Relaxed structures from a DFT study of interstitial H in amorphous In-Zn oxide (In:Zn = 1:2)

They can include metastable forms and reference structures, such as a clean host or a free molecule. Learned potentials proposed many of the starting structures, and made any amorphous part.

A periodic cell (HIn24O84Zn48, charge +1), relaxed in r2SCAN:
157
Lattice="12.6061 0 0 0 12.6061 0 0 0 12.6061" pbc="T T T"
O 4.841 4.477 0.067
Zn 4.887 8.286 0.221
O 0.02 8.382 0.209
Zn 4.37 12.41 0.334
In 8.096 9.992 0.394
Zn 11.798 6.673 0.517
O 10.252 10.273 0.496
Zn 1.271 11.968 0.476
O 9.565 5.029 0.564
O 12.546 4.923 0.802
In 11.848 1.529 0.939
Zn 8.102 3.805 0.958
O 4.247 1.725 1.13
O 6.13 9.517 1.06
Zn 2.543 2.699 1.256
Zn 8.743 0.644 1.509
In 8.642 6.795 1.465
O 1.23 1.226 1.647
O 1.907 7.147 1.706
O 7.475 2.157 1.787
O 0.798 10.694 1.822
O 7.185 5.365 1.865
In 5.089 5.056 2.045
O 4.831 7.186 2.032
Zn 0.743 8.742 2.011
Zn 11.38 10.952 2.015
O 7.889 11.49 1.955
O 10.66 0.166 2.124
O 10.664 2.766 2.12
Zn 1.42 5.298 2.058
O 4.134 11.834 2.16
O 10.666 6.809 2.263
Zn 5.945 11.132 2.261
O 2.945 4.214 2.417
In 10.991 4.715 2.401
O 8.22 8.381 2.804
Zn 2.499 11.062 2.804
Zn 4.412 1.076 2.953
Zn 3.196 7.53 3.095
In 6.206 8.304 3.183
Zn 8.713 10.262 3.34
Zn 1.315 1.073 3.606
Zn 10.692 1.484 3.626
O 0.146 4.958 3.579
O 10.706 9.978 3.576
O 5.31 3.835 3.703
Zn 11.002 8.035 3.701
O 3.028 9.395 3.675
In 6.927 2.422 3.815
O 0.388 8.251 3.936
O 6.044 10.262 3.986
O 3.059 1.755 4.256
O 5.695 0.774 4.399
O 8.948 1.66 4.448
O 1.415 11.765 4.391
O 2.82 6.182 4.533
O 12.372 1.745 4.572
In 3.327 3.952 4.593
Zn 0.861 6.488 4.633
O 10.243 4.492 4.859
O 5.359 7.822 5.083
In 1.396 9.717 5.099
Zn 4.398 9.662 5.106
O 8.69 10.779 5.215
In 12.256 3.802 5.325
Zn 6.306 11.652 5.342
Zn 9.097 0.094 5.522
O 10.562 7.878 5.644
O 7.217 3.299 5.71
Zn 9.198 3.165 5.813
Zn 9.638 6.099 5.805
In 10.593 10.079 5.757
Zn 0.122 12.512 5.775
In 3.793 0.679 5.925
O 1.684 3.686 5.986
O 4.412 11.332 6.162
O 0.136 5.854 6.335
In 3.791 6.85 6.283
O 10.875 12.554 6.35
O 2.781 8.81 6.382
O 4.286 4.596 6.481
O 7.849 6.455 6.483
O 12.547 10.322 6.513
In 6.34 5.018 6.553
Zn 6.681 8.05 6.743
O 7.476 12.528 6.679
O 1.811 0.464 6.84
Zn 1.166 2.204 7.219
Zn 11.615 7.182 7.195
O 6.454 9.849 7.213
Zn 8.119 10.717 7.237
O 11.908 2.848 7.346
In 6.986 1.793 7.358
O 4.83 1.599 7.515
O 9.074 2.472 7.644
O 5.461 6.807 7.655
Zn 10.616 1.232 7.834
In 1.419 5.044 7.779
O 10.24 5.848 7.787
O 9.926 10.194 7.826
Zn 4.778 10.421 7.949
O 2.668 6.638 8.15
Zn 2.04 8.621 8.192
O 6.487 3.782 8.282
Zn 10.988 4.183 8.498
Zn 8.609 6.563 8.487
Zn 2.226 12.266 8.55
O 2.312 3.302 8.603
In 4.412 3.442 8.588
O 0.088 8.076 8.573
In 12.031 10.125 8.61
O 3.82 9.037 9.139
H 1.967 2.546 9.208
O 8.027 8.246 9.157
O 1.422 10.57 9.185
O 4.08 11.762 9.246
O 0.029 4.906 9.423
O 7.157 1.303 9.521
In 4.45 7.068 9.459
O 1.569 1.182 9.618
Zn 9.104 9.705 9.59
Zn 5.258 0.613 9.713
O 10.819 0.553 9.7
In 7.923 3.408 9.705
O 4.5 5.051 10
O 9.931 3.748 10.131
Zn 0.019 6.804 10.052
O 7.942 5.652 10.215
O 10.945 9.953 10.371
Zn 12.567 0.929 10.494
O 4.432 2.232 10.457
In 3.068 10.403 10.619
Zn 7.486 7.596 10.857
Zn 7.641 0.136 11.033
Zn 10.165 2.054 10.963
O 8.344 10.911 11.031
Zn 2.751 1.493 11.128
Zn 9.671 5.427 11.236
O 11.081 6.774 11.243
Zn 6.119 5.244 11.309
O 1.715 6.084 11.25
O 5.623 7.242 11.297
In 0.413 4.276 11.45
Zn 3.276 4.779 11.498
In 10.405 11.696 11.474
O 11.953 2.502 11.674
O 7.234 3.51 11.717
O 5.871 0.28 11.843
Zn 10.87 8.737 11.935
O 2.754 12.18 11.865
O 2.166 3.203 11.974
O 9.225 0.807 12.123
O 3.21 9.013 12.133
O 12.253 12.473 12.147
In 5.603 2.396 12.31
Zn 1.875 7.65 12.387
O 8.649 8.039 12.357

A periodic cell (HIn24O84Zn48, charge +1), relaxed in HSE06:
157
Lattice="12.6061 0 0 0 12.6061 0 0 0 12.6061" pbc="T T T"
O 4.837 4.483 0.062
Zn 4.897 8.298 0.203
O 0.036 8.379 0.216
Zn 4.349 12.425 0.325
In 8.108 9.993 0.383
Zn 11.783 6.684 0.508
O 10.26 10.281 0.48
Zn 1.261 11.963 0.461
O 9.558 5.025 0.575
O 12.558 4.944 0.794
In 11.865 1.526 0.951
Zn 8.079 3.803 0.957
O 4.255 1.735 1.116
O 6.147 9.509 1.052
Zn 2.55 2.704 1.255
Zn 8.752 0.632 1.525
In 8.634 6.788 1.477
O 1.235 1.23 1.657
O 1.923 7.156 1.711
O 7.52 2.159 1.834
O 0.808 10.699 1.82
O 7.177 5.369 1.853
O 7.904 11.464 1.947
In 5.095 5.05 2.037
O 4.842 7.177 2.039
Zn 0.765 8.749 2.017
Zn 11.373 10.957 2.023
O 10.675 0.179 2.131
O 10.717 2.777 2.127
Zn 1.422 5.316 2.074
O 4.147 11.841 2.151
O 10.657 6.8 2.257
Zn 5.95 11.109 2.256
O 2.942 4.218 2.422
In 11.012 4.722 2.368
O 8.207 8.34 2.843
Zn 2.509 11.067 2.81
Zn 4.417 1.084 2.946
Zn 3.21 7.528 3.103
In 6.202 8.295 3.182
Zn 8.703 10.231 3.351
Zn 1.317 1.081 3.62
Zn 10.698 1.508 3.631
O 0.131 4.973 3.58
O 10.702 9.963 3.574
O 5.308 3.813 3.674
Zn 11.009 8.024 3.699
O 3.024 9.398 3.676
In 6.937 2.417 3.83
O 0.393 8.248 3.941
O 6.055 10.249 3.985
O 3.072 1.751 4.267
O 5.705 0.778 4.384
O 1.406 11.754 4.394
O 8.961 1.652 4.468
O 2.824 6.177 4.535
O 12.38 1.758 4.586
In 3.34 3.95 4.585
Zn 0.867 6.485 4.647
O 10.248 4.484 4.898
O 5.345 7.819 5.072
In 1.392 9.714 5.092
Zn 4.396 9.662 5.1
O 8.713 10.777 5.22
In 12.253 3.815 5.323
Zn 6.297 11.669 5.328
Zn 9.12 0.091 5.551
O 10.563 7.864 5.642
O 7.208 3.291 5.718
Zn 9.192 3.153 5.824
Zn 9.631 6.092 5.828
In 10.589 10.044 5.755
Zn 0.122 12.506 5.777
In 3.798 0.68 5.928
O 1.685 3.703 5.965
O 4.415 11.338 6.151
O 0.14 5.851 6.348
In 3.788 6.84 6.275
O 2.766 8.795 6.365
O 10.891 12.567 6.381
O 4.302 4.595 6.457
O 7.835 6.436 6.499
O 12.534 10.297 6.502
In 6.341 5.002 6.57
Zn 6.655 8.037 6.72
O 7.475 12.529 6.673
O 1.823 0.472 6.834
Zn 1.167 2.214 7.184
Zn 11.614 7.172 7.203
O 6.454 9.831 7.226
Zn 8.113 10.707 7.213
O 11.913 2.872 7.346
In 6.989 1.784 7.366
O 4.838 1.609 7.494
O 5.444 6.797 7.645
O 9.059 2.471 7.66
Zn 10.618 1.25 7.849
In 1.412 5.033 7.778
O 10.236 5.861 7.81
O 9.932 10.181 7.817
Zn 4.779 10.417 7.946
O 2.667 6.615 8.129
Zn 2.036 8.598 8.176
O 6.483 3.775 8.291
Zn 10.988 4.195 8.514
Zn 8.594 6.568 8.499
O 2.318 3.298 8.576
In 4.412 3.434 8.577
O 0.088 8.074 8.582
In 12.034 10.113 8.595
Zn 2.213 12.279 8.555
O 3.798 9.021 9.13
H 1.967 2.552 9.177
O 8.048 8.251 9.188
O 1.406 10.582 9.182
O 4.073 11.752 9.243
O 0.042 4.899 9.439
In 4.444 7.062 9.44
O 7.152 1.303 9.52
O 1.551 1.198 9.609
Zn 9.118 9.717 9.592
Zn 5.258 0.6 9.726
O 10.81 0.575 9.72
In 7.916 3.401 9.708
O 4.487 5.048 9.98
O 9.91 3.75 10.14
Zn 0.011 6.794 10.061
O 7.926 5.645 10.226
O 4.415 2.228 10.434
O 10.962 9.993 10.36
Zn 12.556 0.945 10.501
In 3.052 10.398 10.596
Zn 7.477 7.598 10.869
Zn 10.173 2.067 10.988
O 8.351 10.921 11.039
Zn 7.64 0.149 11.051
Zn 2.734 1.494 11.11
Zn 9.657 5.432 11.249
O 11.066 6.798 11.246
Zn 6.107 5.246 11.291
O 1.711 6.086 11.258
O 5.602 7.243 11.27
In 0.426 4.276 11.463
Zn 3.274 4.786 11.487
In 10.401 11.714 11.475
O 11.959 2.516 11.698
O 7.214 3.491 11.712
O 5.856 0.296 11.831
O 2.745 12.173 11.849
Zn 10.93 8.781 11.918
O 2.168 3.205 11.971
O 9.223 0.808 12.133
O 3.216 9.022 12.107
O 12.243 12.487 12.152
In 5.565 2.408 12.268
Zn 1.887 7.654 12.393
O 8.608 8.031 12.391

A periodic cell (HIn24O84Zn48, charge +1), relaxed in r2SCAN:
157
Lattice="12.6061 0 0 0 12.6061 0 0 0 12.6061" pbc="T T T"
O 4.803 4.567 0.046
Zn 4.874 8.271 0.214
Zn 4.223 12.518 0.246
O 12.538 8.398 0.303
In 8.063 9.923 0.469
Zn 1.268 11.946 0.539
O 9.571 5.015 0.604
O 10.207 10.233 0.562
Zn 11.743 6.686 0.654
In 11.817 1.475 0.928
O 12.518 4.934 0.879
Zn 8.094 3.796 0.962
O 4.207 1.789 1.098
O 6.076 9.527 1.075
Zn 2.503 2.735 1.165
Zn 8.73 0.645 1.497
In 8.639 6.76 1.498
O 1.205 1.244 1.607
O 1.86 7.155 1.741
O 7.51 2.157 1.804
O 7.173 5.354 1.891
O 0.78 10.704 1.91
O 7.864 11.506 1.95
In 5.068 5.055 2.047
O 4.815 7.188 2.025
Zn 11.367 10.926 2.041
O 10.635 0.141 2.12
O 10.687 2.748 2.089
Zn 1.422 5.294 2.105
Zn 0.722 8.759 2.086
O 4.117 11.908 2.115
Zn 5.907 11.2 2.229
O 2.943 4.204 2.409
O 10.627 6.759 2.382
In 11.003 4.673 2.543
O 8.19 8.456 2.689
Zn 2.536 11.103 2.83
Zn 4.417 1.145 2.916
Zn 3.189 7.545 3.091
In 6.179 8.363 3.138
Zn 8.701 10.299 3.357
Zn 1.325 1.092 3.565
Zn 10.696 1.47 3.612
O 10.695 9.97 3.606
O 5.304 3.817 3.69
O 0.196 4.912 3.652
O 3.033 9.414 3.666
In 6.95 2.443 3.816
Zn 11.008 8.038 3.766
O 0.391 8.245 3.998
O 6.031 10.318 3.965
O 3.049 1.772 4.222
O 5.693 0.819 4.356
O 8.97 1.651 4.443
O 1.468 11.807 4.436
O 12.377 1.725 4.55
O 2.842 6.184 4.524
In 3.322 3.947 4.6
Zn 0.882 6.475 4.675
O 10.323 4.451 4.885
O 5.4 7.864 5.062
Zn 4.41 9.695 5.098
In 1.403 9.757 5.107
O 8.688 10.77 5.232
Zn 6.258 11.739 5.295
In 12.369 3.72 5.42
Zn 9.088 0.094 5.526
O 7.28 3.318 5.703
O 10.568 7.889 5.694
Zn 0.176 0.034 5.798
Zn 9.255 3.124 5.827
Zn 9.692 6.071 5.81
In 10.614 10.13 5.777
In 3.727 0.738 5.93
O 1.767 3.623 6.085
O 4.388 11.385 6.142
In 3.861 6.853 6.243
O 2.81 8.819 6.348
O 10.9 12.499 6.302
O 4.379 4.643 6.43
O 0.19 5.84 6.384
In 6.428 5.043 6.532
O 7.904 6.493 6.461
O 12.567 10.27 6.565
O 7.449 12.543 6.649
Zn 6.72 8.081 6.734
O 1.798 0.546 6.901
Zn 11.644 7.163 7.194
Zn 8.067 10.73 7.211
O 6.412 9.851 7.274
In 6.99 1.803 7.371
O 11.921 2.8 7.41
O 4.832 1.658 7.476
O 9.112 2.378 7.631
O 5.506 6.846 7.649
Zn 10.663 1.154 7.821
Zn 1.184 2.209 7.767
In 1.492 5.021 7.813
O 10.265 5.827 7.792
O 9.881 10.224 7.843
Zn 4.721 10.468 7.918
O 2.744 6.628 8.105
Zn 2.015 8.469 8.088
O 6.556 3.813 8.276
In 4.448 3.573 8.484
Zn 11.002 4.167 8.521
Zn 8.644 6.557 8.484
O 0.12 8.121 8.571
In 11.944 10.121 8.616
Zn 2.294 12.35 8.575
O 2.404 3.442 8.786
O 8.036 8.229 9.146
O 3.66 9.088 9.092
O 4.046 11.781 9.249
O 0.013 4.956 9.422
In 4.493 7.166 9.44
O 7.159 1.301 9.533
O 1.137 10.911 9.469
O 1.298 1.186 9.605
Zn 9.028 9.743 9.597
O 10.922 0.316 9.65
Zn 5.214 0.648 9.749
In 7.928 3.374 9.76
O 4.543 5.152 9.988
Zn 0.014 6.871 10.035
O 9.959 3.637 10.159
O 8.017 5.629 10.22
Zn 0.176 12.47 10.329
O 4.467 2.338 10.37
O 10.879 9.878 10.411
Zn 2.556 2.281 10.48
In 3 10.391 10.638
Zn 10.335 1.856 10.735
Zn 7.556 7.57 10.859
Zn 7.601 0.148 11.086
H 0.135 2.03 11.134
O 8.277 10.893 11.091
O 1.686 6.236 11.212
Zn 6.122 5.285 11.289
Zn 9.694 5.344 11.275
O 11.164 6.638 11.311
O 5.678 7.306 11.272
In 0.346 4.519 11.484
Zn 3.27 4.995 11.471
O 12.06 2.528 11.628
In 10.32 11.618 11.553
O 7.191 3.547 11.74
O 5.808 0.346 11.817
O 2.663 12.014 11.885
O 2.107 3.447 11.963
Zn 10.794 8.668 11.974
O 9.274 0.824 12.077
O 3.216 8.926 12.077
In 5.505 2.47 12.249
O 12.204 12.409 12.19
Zn 1.793 7.72 12.446
O 8.715 8.002 12.364

A periodic cell (HIn24O84Zn48, charge +1), relaxed in HSE06:
157
Lattice="12.6061 0 0 0 12.6061 0 0 0 12.6061" pbc="T T T"
O 4.793 4.568 0.046
Zn 4.879 8.281 0.203
Zn 4.211 12.521 0.241
O 12.532 8.385 0.317
In 8.072 9.941 0.452
Zn 1.252 11.941 0.518
O 9.563 5.019 0.615
Zn 11.718 6.678 0.644
O 10.209 10.254 0.551
In 11.836 1.479 0.946
O 12.528 4.943 0.877
Zn 8.072 3.803 0.961
O 4.211 1.792 1.084
O 6.103 9.511 1.072
Zn 2.511 2.742 1.159
Zn 8.735 0.637 1.513
In 8.634 6.76 1.51
O 1.213 1.248 1.613
O 1.871 7.166 1.748
O 7.546 2.165 1.841
O 7.158 5.368 1.867
O 0.783 10.705 1.899
O 7.874 11.485 1.947
In 5.07 5.055 2.04
O 4.822 7.184 2.035
O 10.65 0.158 2.122
O 10.732 2.765 2.096
Zn 1.424 5.311 2.118
Zn 0.725 8.76 2.094
Zn 11.361 10.936 2.051
O 4.122 11.905 2.107
Zn 5.909 11.171 2.229
O 2.941 4.207 2.412
O 10.619 6.749 2.386
In 11.019 4.682 2.54
O 8.182 8.406 2.749
Zn 2.535 11.098 2.829
Zn 4.415 1.141 2.908
Zn 3.197 7.545 3.1
In 6.178 8.35 3.142
Zn 8.692 10.264 3.366
Zn 1.335 1.102 3.575
Zn 10.701 1.494 3.613
O 10.694 9.964 3.608
O 5.303 3.814 3.671
O 0.19 4.924 3.657
O 3.024 9.416 3.672
In 6.95 2.442 3.823
Zn 11.008 8.033 3.772
O 0.392 8.244 4.006
O 6.037 10.3 3.965
O 3.066 1.768 4.235
O 5.706 0.82 4.332
O 8.977 1.643 4.448
O 1.452 11.792 4.432
O 2.848 6.181 4.531
O 12.386 1.74 4.554
In 3.333 3.949 4.594
Zn 0.89 6.474 4.691
O 10.334 4.449 4.899
O 5.388 7.859 5.057
Zn 4.405 9.695 5.093
In 1.397 9.752 5.106
O 8.707 10.771 5.236
Zn 6.254 11.751 5.28
In 12.373 3.729 5.418
Zn 9.104 0.096 5.545
O 7.274 3.312 5.7
O 10.563 7.884 5.698
Zn 0.181 0.045 5.786
Zn 9.251 3.116 5.816
Zn 9.688 6.067 5.828
In 10.615 10.117 5.778
In 3.742 0.74 5.934
O 1.769 3.646 6.064
O 4.397 11.391 6.135
In 3.861 6.846 6.241
O 2.799 8.809 6.338
O 10.918 12.498 6.314
O 4.394 4.642 6.418
O 0.192 5.84 6.398
In 6.43 5.027 6.536
O 7.891 6.472 6.473
O 12.556 10.233 6.562
O 7.447 12.545 6.642
Zn 6.698 8.067 6.712
O 1.819 0.547 6.888
Zn 11.64 7.16 7.2
Zn 8.066 10.727 7.19
O 6.423 9.832 7.292
In 7.003 1.799 7.374
O 11.931 2.817 7.405
O 4.849 1.672 7.453
O 9.109 2.365 7.617
O 5.494 6.838 7.643
Zn 1.191 2.209 7.744
Zn 10.667 1.161 7.825
In 1.488 5.019 7.809
O 10.262 5.833 7.808
O 9.891 10.224 7.84
Zn 4.734 10.464 7.918
O 2.746 6.612 8.09
Zn 2.017 8.451 8.081
O 6.559 3.809 8.276
In 4.453 3.573 8.47
Zn 11.005 4.172 8.531
Zn 8.63 6.553 8.497
O 0.118 8.114 8.582
In 11.946 10.103 8.609
Zn 2.286 12.341 8.569
O 2.414 3.445 8.751
O 3.652 9.073 9.094
O 8.067 8.227 9.181
O 4.044 11.769 9.242
O 0.026 4.945 9.44
In 4.497 7.162 9.426
O 7.157 1.309 9.528
O 1.124 10.911 9.46
O 1.303 1.182 9.583
Zn 9.047 9.752 9.599
O 10.915 0.34 9.664
Zn 5.209 0.644 9.75
In 7.907 3.375 9.772
O 4.534 5.154 9.974
Zn 0.004 6.859 10.045
O 9.931 3.633 10.153
O 7.997 5.622 10.237
O 4.455 2.34 10.344
Zn 0.164 12.484 10.311
Zn 2.541 2.301 10.449
O 10.896 9.91 10.411
In 2.993 10.382 10.624
Zn 10.329 1.867 10.764
Zn 7.557 7.572 10.879
Zn 7.597 0.159 11.091
O 8.283 10.904 11.094
H 0.112 2.044 11.171
O 1.678 6.237 11.225
Zn 6.108 5.289 11.284
Zn 9.682 5.34 11.285
O 11.143 6.65 11.31
O 5.668 7.308 11.253
In 0.359 4.524 11.497
Zn 3.267 5.001 11.461
In 10.32 11.637 11.553
O 12.049 2.55 11.659
O 7.165 3.53 11.739
O 5.793 0.36 11.8
O 2.106 3.446 11.949
O 2.664 11.983 11.88
Zn 10.812 8.698 11.973
O 9.263 0.819 12.082
O 3.216 8.928 12.06
In 5.468 2.478 12.216
O 12.198 12.439 12.181
O 8.702 8.011 12.397
Zn 1.792 7.727 12.456

A periodic cell (HIn24O84Zn48, charge -1), relaxed in r2SCAN:
157
Lattice="12.6061 0 0 0 12.6061 0 0 0 12.6061" pbc="T T T"
O 4.948 4.471 0.082
Zn 4.868 8.251 0.242
Zn 4.212 12.49 0.233
In 8.062 9.998 0.383
O 9.55 5.089 0.494
Zn 11.618 6.564 0.54
O 12.403 8.311 0.463
O 10.2 10.32 0.478
Zn 1.248 11.911 0.454
Zn 8.153 3.801 0.923
O 12.492 4.883 0.885
In 11.863 1.563 0.956
O 4.268 1.746 1.114
O 6.118 9.5 1.087
Zn 2.55 2.679 1.22
Zn 8.742 0.65 1.504
In 8.615 6.77 1.497
O 1.226 1.226 1.653
O 1.9 7.184 1.71
O 7.498 2.174 1.778
O 7.221 5.301 1.948
O 0.774 10.682 1.852
O 7.864 11.504 1.94
Zn 1.439 5.329 2.014
Zn 11.367 10.951 1.982
O 10.655 0.174 2.127
O 10.61 2.775 2.101
In 5.107 5.035 2.071
O 4.853 7.161 2.058
Zn 0.725 8.723 2.101
O 4.112 11.865 2.103
Zn 5.904 11.162 2.216
O 2.96 4.222 2.394
O 10.583 6.689 2.397
In 11.05 4.661 2.601
O 8.213 8.388 2.816
Zn 2.505 11.072 2.786
Zn 4.422 1.084 2.923
Zn 3.195 7.531 3.084
In 6.195 8.347 3.176
Zn 8.702 10.283 3.319
O 10.696 9.957 3.542
Zn 1.317 1.064 3.602
Zn 10.684 1.487 3.621
O 5.302 3.847 3.749
O 0.262 4.872 3.657
Zn 10.998 8.024 3.683
O 3.025 9.402 3.672
In 6.945 2.454 3.795
O 0.377 8.231 4.027
O 6.03 10.309 3.966
O 3.061 1.773 4.209
O 5.718 0.807 4.344
O 1.476 11.794 4.402
O 8.954 1.665 4.453
O 2.841 6.197 4.55
O 12.365 1.734 4.562
In 3.298 3.959 4.609
Zn 0.88 6.456 4.672
O 10.333 4.434 4.883
O 5.36 7.868 5.086
Zn 4.39 9.701 5.106
In 1.402 9.752 5.112
O 8.721 10.806 5.194
Zn 6.277 11.725 5.295
In 12.385 3.713 5.46
Zn 9.134 0.117 5.56
O 10.519 7.846 5.609
O 7.259 3.33 5.684
In 10.585 10.03 5.728
Zn 9.23 3.143 5.837
Zn 9.628 6.049 5.756
Zn 0.13 12.585 5.829
In 3.707 0.712 5.914
O 1.784 3.591 6.128
O 4.417 11.381 6.15
In 3.803 6.889 6.299
O 10.875 0.05 6.411
O 0.182 5.775 6.375
O 7.855 6.483 6.421
O 2.796 8.853 6.389
O 12.514 10.427 6.449
O 4.316 4.661 6.461
In 6.363 5.041 6.511
O 7.461 12.552 6.64
Zn 6.683 8.072 6.724
O 1.793 0.506 6.851
Zn 11.587 7.109 7.128
O 6.464 9.863 7.216
Zn 8.111 10.752 7.2
In 6.937 1.804 7.333
O 4.792 1.678 7.431
O 11.959 2.863 7.488
Zn 1.255 2.191 7.724
O 9.04 2.466 7.664
O 10.197 5.799 7.732
O 5.492 6.828 7.661
O 9.908 10.215 7.795
Zn 10.631 1.288 7.908
In 1.473 5.059 7.885
Zn 4.794 10.442 7.949
O 6.505 3.805 8.244
O 2.697 6.698 8.168
Zn 2.018 8.631 8.208
Zn 8.601 6.564 8.448
O 12.603 8.122 8.36
In 4.409 3.549 8.514
Zn 2.252 12.158 8.491
Zn 11.07 4.267 8.57
In 12.012 10.13 8.567
O 2.358 3.448 8.851
O 3.873 9.051 9.137
O 1.431 10.489 9.091
O 8.054 8.243 9.152
O 4.077 11.751 9.233
O 1.428 1.024 9.473
O 7.132 1.283 9.483
O 0.028 5.127 9.499
In 4.486 7.097 9.483
In 7.954 3.377 9.65
Zn 9.106 9.721 9.569
Zn 5.211 0.601 9.747
O 10.792 0.572 9.757
O 4.564 5.091 10.022
O 9.95 3.758 10.129
Zn 0.064 7.072 10.1
O 7.942 5.647 10.16
O 4.504 2.296 10.379
O 10.937 9.978 10.36
Zn 2.592 2.12 10.488
Zn 12.578 0.883 10.576
In 3.021 10.311 10.633
H 1.044 8.297 10.685
Zn 7.524 7.598 10.858
Zn 7.61 0.153 11.018
Zn 10.188 2.091 11.013
O 8.304 10.916 11.011
Zn 9.667 5.46 11.18
O 11.045 6.827 11.226
Zn 6.179 5.235 11.264
O 5.677 7.252 11.319
In 0.444 4.358 11.488
O 1.838 5.961 11.516
In 10.36 11.72 11.454
Zn 3.368 4.84 11.601
O 12 2.529 11.676
O 7.281 3.473 11.676
O 5.834 0.285 11.826
O 2.676 11.988 11.84
O 2.182 3.234 11.989
Zn 10.854 8.757 11.953
O 9.188 0.831 12.119
O 3.222 8.94 12.169
O 12.197 12.471 12.207
In 5.603 2.401 12.265
Zn 1.685 7.737 12.317
O 8.628 8.043 12.395

A periodic cell (HIn24O84Zn48, charge -1), relaxed in HSE06:
157
Lattice="12.6061 0 0 0 12.6061 0 0 0 12.6061" pbc="T T T"
O 4.928 4.478 0.076
Zn 4.884 8.258 0.23
Zn 4.199 12.489 0.227
In 8.08 9.992 0.375
Zn 1.232 11.886 0.431
O 9.534 5.088 0.501
Zn 11.594 6.577 0.543
O 12.429 8.303 0.474
O 10.216 10.32 0.459
Zn 8.122 3.805 0.917
O 12.493 4.906 0.89
In 11.883 1.558 0.968
O 4.269 1.75 1.093
O 6.137 9.492 1.085
Zn 2.553 2.683 1.209
Zn 8.752 0.638 1.518
In 8.602 6.761 1.507
O 1.233 1.236 1.664
O 1.917 7.186 1.728
O 7.546 2.178 1.82
O 7.202 5.306 1.932
O 0.782 10.685 1.855
O 7.883 11.476 1.93
Zn 1.439 5.339 2.03
Zn 11.361 10.953 1.993
O 10.671 0.184 2.132
O 10.666 2.786 2.111
In 5.104 5.028 2.062
O 4.864 7.152 2.068
Zn 0.75 8.726 2.112
O 4.123 11.867 2.097
Zn 5.913 11.144 2.215
O 2.956 4.22 2.401
O 10.569 6.678 2.397
In 11.066 4.669 2.599
Zn 2.513 11.077 2.795
Zn 4.426 1.09 2.912
O 8.199 8.349 2.854
Zn 3.211 7.527 3.098
In 6.19 8.341 3.173
Zn 8.69 10.251 3.332
O 10.69 9.941 3.541
Zn 1.324 1.074 3.615
Zn 10.694 1.506 3.624
O 5.298 3.826 3.72
O 0.252 4.886 3.666
Zn 11.004 8.013 3.684
O 3.019 9.405 3.677
In 6.957 2.451 3.803
O 0.38 8.23 4.035
O 6.043 10.296 3.966
O 3.08 1.762 4.225
O 5.748 0.803 4.3
O 1.47 11.786 4.409
O 8.97 1.658 4.469
O 12.375 1.744 4.574
In 3.313 3.955 4.606
O 2.847 6.19 4.559
Zn 0.891 6.454 4.689
O 10.34 4.431 4.897
O 5.346 7.867 5.076
Zn 4.389 9.704 5.1
In 1.398 9.751 5.111
O 8.743 10.804 5.201
Zn 6.269 11.746 5.278
In 12.389 3.721 5.46
Zn 9.154 0.115 5.585
O 10.521 7.834 5.609
O 7.254 3.327 5.684
In 10.581 9.998 5.726
Zn 9.227 3.134 5.835
Zn 9.622 6.043 5.771
Zn 0.132 12.583 5.832
In 3.702 0.709 5.925
O 1.787 3.607 6.106
O 4.423 11.39 6.138
In 3.801 6.885 6.295
O 10.891 0.065 6.439
O 4.336 4.659 6.444
O 0.184 5.77 6.387
O 7.843 6.468 6.43
O 2.783 8.845 6.379
O 12.499 10.406 6.436
In 6.369 5.028 6.52
O 7.462 12.555 6.633
Zn 6.66 8.062 6.702
O 1.803 0.506 6.857
Zn 11.584 7.098 7.136
O 6.466 9.846 7.234
Zn 8.105 10.745 7.176
In 6.947 1.799 7.338
O 4.808 1.692 7.399
O 11.962 2.885 7.484
Zn 1.25 2.196 7.704
O 9.03 2.47 7.67
O 10.191 5.806 7.745
O 5.478 6.821 7.651
O 9.912 10.205 7.787
Zn 10.628 1.304 7.923
In 1.464 5.057 7.886
Zn 4.796 10.439 7.95
O 2.696 6.682 8.149
O 6.506 3.801 8.246
Zn 2.012 8.62 8.2
O 12.599 8.118 8.362
In 4.415 3.547 8.489
Zn 8.587 6.567 8.457
Zn 2.24 12.171 8.516
Zn 11.065 4.275 8.584
In 12.012 10.116 8.55
O 2.372 3.451 8.809
O 3.856 9.037 9.131
O 1.416 10.493 9.084
O 8.079 8.246 9.18
O 4.071 11.741 9.23
O 1.408 1.042 9.474
O 7.129 1.286 9.48
O 0.037 5.112 9.514
In 4.481 7.093 9.463
Zn 9.121 9.732 9.573
In 7.942 3.376 9.655
Zn 5.208 0.589 9.754
O 10.779 0.595 9.777
O 4.548 5.091 10
O 9.926 3.758 10.137
Zn 0.073 7.063 10.111
O 7.929 5.642 10.168
O 4.488 2.296 10.344
O 10.955 10.018 10.347
Zn 2.575 2.163 10.452
Zn 12.562 0.904 10.581
In 3.002 10.286 10.617
H 1.059 8.322 10.668
Zn 7.514 7.598 10.866
Zn 7.607 0.165 11.033
Zn 10.19 2.104 11.038
O 8.312 10.924 11.021
Zn 6.158 5.238 11.249
Zn 9.653 5.469 11.194
O 11.037 6.846 11.235
O 5.657 7.251 11.291
In 0.436 4.367 11.511
O 1.817 5.966 11.513
In 10.355 11.737 11.457
Zn 3.355 4.853 11.578
O 11.998 2.543 11.703
O 7.247 3.46 11.669
O 5.815 0.303 11.807
O 2.676 11.942 11.838
Zn 10.944 8.802 11.932
O 2.174 3.246 11.976
O 9.183 0.83 12.128
In 5.553 2.415 12.218
O 3.235 8.939 12.155
O 12.189 12.483 12.209
Zn 1.706 7.734 12.334
O 8.578 8.028 12.43
